Relaxed crystal structures

TiAl8C7 (R-3m), relaxed in r2SCAN:
{"group": "R-3m", "cell": {"a": 3.307, "c": 57.122}, "sites": [["Ti", "3a", 0, 0, 0], ["Al", "6c", 0, 0, 0.3713], ["Al", "6c", 0, 0, 0.2559], ["Al", "6c", 0, 0, 0.4429], ["Al", "6c", 0, 0, 0.1841], ["C", "6c", 0, 0, 0.3114], ["C", "6c", 0, 0, 0.405], ["C", "6c", 0, 0, 0.2176], ["C", "3b", 0, 0, 0.5]]}

ZrAl8C7 (R-3m), relaxed in r2SCAN:
{"group": "R-3m", "cell": {"a": 3.343, "c": 57.824}, "sites": [["Zr", "3a", 0, 0, 0], ["Al", "6c", 0, 0, 0.3733], ["Al", "6c", 0, 0, 0.2544], ["Al", "6c", 0, 0, 0.4438], ["Al", "6c", 0, 0, 0.1839], ["C", "6c", 0, 0, 0.3095], ["C", "6c", 0, 0, 0.4066], ["C", "6c", 0, 0, 0.217], ["C", "3b", 0, 0, 0.5]]}

HfAl8C7 (R-3m), relaxed in r2SCAN:
{"group": "R-3m", "cell": {"a": 3.33, "c": 115.661}, "sites": [["Hf", "6c", 0, 0, 0.3448], ["Al", "6c", 0, 0, 0.0312], ["Al", "6c", 0, 0, 0.2826], ["Al", "6c", 0, 0, 0.0665], ["Al", "6c", 0, 0, 0.2472], ["Al", "6c", 0, 0, 0.4366], ["Al", "6c", 0, 0, 0.1228], ["Al", "6c", 0, 0, 0.4719], ["Al", "6c", 0, 0, 0.1581], ["C", "3a", 0, 0, 0], ["C", "6c", 0, 0, 0.31], ["C", "6c", 0, 0, 0.0479], ["C", "6c", 0, 0, 0.2638], ["C", "6c", 0, 0, 0.0947], ["C", "6c", 0, 0, 0.4532], ["C", "6c", 0, 0, 0.1415], ["C", "3b", 0, 0, 0.5]]}

HfAl8C7 (R3m), relaxed in r2SCAN:
{"group": "R3m", "cell": {"a": 3.336, "c": 58.11}, "sites": [["Hf", "3a", 0, 0, 0], ["Al", "3a", 0, 0, 0.7045], ["Al", "3a", 0, 0, 0.4038], ["Al", "3a", 0, 0, 0.7736], ["Al", "3a", 0, 0, 0.1413], ["Al", "3a", 0, 0, 0.5168], ["Al", "3a", 0, 0, 0.221], ["Al", "3a", 0, 0, 0.5873], ["Al", "3a", 0, 0, 0.2942], ["C", "3a", 0, 0, 0.3603], ["C", "3a", 0, 0, 0.7393], ["C", "3a", 0, 0, 0.4541], ["C", "3a", 0, 0, 0.1733], ["C", "3a", 0, 0, 0.5516], ["C", "3a", 0, 0, 0.2615], ["C", "3a", 0, 0, 0.6446]]}
